Relaxed crystal structures

PbGe53 (F-43m), relaxed in r2SCANh:
{"group": "F-43m", "cell": {"a": 17.036}, "sites": [["Pb", "4a", 0, 0, 0], ["Ge", "48h", 0.1679, 0.1679, 0.0001], ["Ge", "24f", 0.3334, 0, 0], ["Ge", "16e", 0.3334, 0.3334, 0.3334], ["Ge", "16e", 0.6666, 0.6666, 0.6666], ["Ge", "16e", 0.0887, 0.0887, 0.0887], ["Ge", "24g", 0.0832, 0.25, 0.25], ["Ge", "48h", 0.0832, 0.0832, 0.7499], ["Ge", "16e", 0.4167, 0.4167, 0.4167], ["Ge", "4d", 0.75, 0.75, 0.75]]}

HfGe53 (F-43m), relaxed in r2SCANh:
{"group": "F-43m", "cell": {"a": 17.041}, "sites": [["Hf", "4a", 0, 0, 0], ["Ge", "48h", 0.1678, 0.1678, 0.0001], ["Ge", "24f", 0.3333, 0, 0], ["Ge", "16e", 0.3334, 0.3334, 0.3334], ["Ge", "16e", 0.6667, 0.6667, 0.6667], ["Ge", "16e", 0.0878, 0.0878, 0.0878], ["Ge", "24g", 0.0833, 0.25, 0.25], ["Ge", "48h", 0.0833, 0.0833, 0.75], ["Ge", "16e", 0.4167, 0.4167, 0.4167], ["Ge", "4d", 0.75, 0.75, 0.75]]}

TiGe53 (F-43m), relaxed in r2SCANh:
{"group": "F-43m", "cell": {"a": 17.006}, "sites": [["Ti", "4a", 0, 0, 0], ["Ge", "48h", 0.1672, 0.1672, 0.0001], ["Ge", "24f", 0.3333, 0, 0], ["Ge", "16e", 0.3334, 0.3334, 0.3334], ["Ge", "16e", 0.6667, 0.6667, 0.6667], ["Ge", "16e", 0.0852, 0.0852, 0.0852], ["Ge", "24g", 0.0835, 0.25, 0.25], ["Ge", "48h", 0.0833, 0.0833, 0.75], ["Ge", "16e", 0.4167, 0.4167, 0.4167], ["Ge", "4d", 0.75, 0.75, 0.75]]}

Ge53Te (F-43m), relaxed in r2SCANh:
{"group": "F-43m", "cell": {"a": 17.131}, "sites": [["Te", "4a", 0, 0, 0], ["Ge", "48h", 0.1685, 0.1685, -0.0016], ["Ge", "24f", 0.3341, 0, 0], ["Ge", "16e", 0.3336, 0.3336, 0.3336], ["Ge", "16e", 0.6668, 0.6668, 0.6668], ["Ge", "16e", 0.0923, 0.0923, 0.0923], ["Ge", "24g", 0.0848, 0.25, 0.25], ["Ge", "48h", 0.0829, 0.0829, 0.749], ["Ge", "16e", 0.4166, 0.4166, 0.4166], ["Ge", "4d", 0.75, 0.75, 0.75]]}

CdGe52Te (F-43m), relaxed in r2SCANh:
{"group": "F-43m", "cell": {"a": 17.11}, "sites": [["Te", "4a", 0, 0, 0], ["Ge", "48h", 0.1684, 0.1684, -0.0027], ["Ge", "24f", 0.333, 0, 0], ["Ge", "16e", 0.3336, 0.3336, 0.3336], ["Ge", "16e", 0.6654, 0.6654, 0.6654], ["Ge", "16e", 0.0919, 0.0919, 0.0919], ["Ge", "24g", 0.0839, 0.25, 0.25], ["Ge", "48h", 0.0831, 0.0831, 0.747], ["Ge", "16e", 0.417, 0.417, 0.417], ["Cd", "4d", 0.75, 0.75, 0.75]]}

TlGe52Bi (R3m), relaxed in r2SCANh:
{"group": "R3m", "cell": {"a": 12.099, "c": 29.607}, "sites": [["Bi", "3a", 0, 0, 0.0044], ["Tl", "3a", 0, 0, 0.1013], ["Ge", "3a", 0, 0, 0.3332], ["Ge", "3a", 0, 0, 0.6667], ["Ge", "3a", 0, 0, 0.4166], ["Ge", "3a", 0, 0, 0.7501], ["Ge", "9b", -0.1203, 0.1203, 0.1132], ["Ge", "9b", 0.1108, -0.1108, -0.111], ["Ge", "9b", 0.1109, -0.1109, 0.2216], ["Ge", "9b", -0.1114, 0.1114, -0.2224], ["Ge", "9b", 0.2222, -0.2222, 0.1111], ["Ge", "9b", -0.2224, 0.2224, -0.1113], ["Ge", "18c", 0.336, 0.3356, 0.0002], ["Ge", "9b", -0.1135, 0.1135, 0.1951], ["Ge", "9b", 0.1176, -0.1176, -0.0294], ["Ge", "9b", 0.111, -0.111, 0.305], ["Ge", "9b", -0.1113, 0.1113, -0.1389], ["Ge", "9b", 0.2222, -0.2222, 0.1944], ["Ge", "9b", -0.2223, 0.2223, -0.028], ["Ge", "18c", 0.3361, 0.3359, 0.0835]]}

PbGe51 (R3), relaxed in r2SCANh:
{"group": "R3", "cell": {"a": 14.48, "c": 19.659}, "sites": [["Pb", "3a", 0, 0, -0.0003], ["Ge", "3a", 0, 0, 0.134], ["Ge", "3a", 0, 0, 0.5], ["Ge", "3a", 0, 0, 0.6249], ["Ge", "9b", 0.2333, -0.0763, 0.0007], ["Ge", "9b", -0.2338, 0.0759, -0.0012], ["Ge", "9b", 0.4626, -0.1541, 0.0005], ["Ge", "9b", -0.463, 0.1543, -0.0003], ["Ge", "9b", 0.2307, -0.0764, 0.1255], ["Ge", "9b", -0.2304, 0.0752, 0.1235], ["Ge", "9b", 0.4617, -0.1539, 0.1253], ["Ge", "9b", -0.4617, 0.1536, 0.1246], ["Ge", "9b", 0.2307, -0.0771, 0.4997], ["Ge", "9b", -0.2303, 0.0774, 0.5001], ["Ge", "9b", 0.463, -0.1514, 0.4974], ["Ge", "9b", -0.4625, 0.1522, 0.5024], ["Ge", "9b", 0.23, -0.0786, 0.6246], ["Ge", "9b", -0.2282, 0.0792, 0.625], ["Ge", "9b", -0.1924, -0.0559, -0.0456], ["Ge", "9b", -0.4628, 0.1542, 0.6269]]}

PbGe51 (P1), relaxed in r2SCANh:
{"group": "P1", "cell": {"a": 10.581, "b": 10.694, "c": 10.595, "alpha": 85.74, "beta": 87.62, "gamma": 88.28}, "sites": [["Pb", "1a", 0.116, -0.0174, 0.0124], ["Ge", "1a", -0.0049, 0.1572, 0.1186], ["Ge", "1a", 0.4958, 0.4989, 0.5004], ["Ge", "1a", 0.6264, 0.6255, 0.6254], ["Ge", "1a", 0.2391, -0.3287, 0.0765], ["Ge", "1a", 0.0699, 0.2313, -0.3121], ["Ge", "1a", -0.3295, 0.077, 0.2402], ["Ge", "1a", -0.2447, 0.3249, -0.0751], ["Ge", "1a", -0.0736, -0.2348, 0.3074], ["Ge", "1a", 0.3293, -0.077, -0.244], ["Ge", "1a", 0.4551, 0.3748, 0.1519], ["Ge", "1a", 0.1484, 0.4603, 0.3822], ["Ge", "1a", 0.3715, 0.151, 0.4586], ["Ge", "1a", 0.5391, 0.6237, 0.845], ["Ge", "1a", 0.845, 0.5376, 0.6174], ["Ge", "1a", 0.6264, 0.8456, 0.5371], ["Ge", "1a", 0.3679, -0.1999, 0.1997], ["Ge", "1a", 0.194, 0.3546, -0.1809], ["Ge", "1a", -0.2039, 0.2029, 0.3704], ["Ge", "1a", -0.1178, 0.4532, 0.0474], ["Ge", "1a", 0.0538, -0.1045, 0.4274], ["Ge", "1a", 0.458, 0.0475, -0.1109], ["Ge", "1a", 0.5831, 0.5016, 0.2807], ["Ge", "1a", 0.277, 0.5861, 0.5082], ["Ge", "1a", 0.4967, 0.2788, 0.5892], ["Ge", "1a", 0.6682, 0.7506, 0.9733], ["Ge", "1a", 0.975, 0.6659, 0.7393], ["Ge", "1a", 0.7531, 0.9736, 0.6668], ["Ge", "1a", 0.7163, 0.1948, 0.5877], ["Ge", "1a", 0.5846, 0.7207, 0.1943], ["Ge", "1a", 0.1929, 0.5758, 0.7296], ["Ge", "1a", 0.2738, 0.8053, 0.4161], ["Ge", "1a", 0.4143, 0.2687, 0.8101], ["Ge", "1a", 0.8012, 0.42, 0.2708], ["Ge", "1a", 0.9724, 0.8853, 0.6493], ["Ge", "1a", 0.682, 0.9723, 0.8919], ["Ge", "1a", 0.8848, 0.6676, 0.9575], ["Ge", "1a", 0.3529, 0.0107, 0.0967], ["Ge", "1a", 0.0908, 0.3522, 0.034], ["Ge", "1a", 0.012, 0.1166, 0.3478], ["Ge", "1a", 0.8494, 0.3189, 0.7087], ["Ge", "1a", 0.7083, 0.8545, 0.3163], ["Ge", "1a", 0.3203, 0.7047, 0.8535], ["Ge", "1a", 0.4072, 0.9297, 0.5379], ["Ge", "1a", 0.538, 0.4037, 0.9308], ["Ge", "1a", 0.9289, 0.5462, 0.3968], ["Ge", "1a", -0.2202, 0.1195, 0.0358], ["Ge", "1a", 0.0258, -0.2376, 0.0946], ["Ge", "1a", 0.1123, 0.0117, -0.2381], ["Ge", "1a", 0.1517, 0.2406, 0.4664], ["Ge", "1a", 0.4494, 0.1545, 0.2365], ["Ge", "1a", 0.2365, 0.455, 0.1641]]}
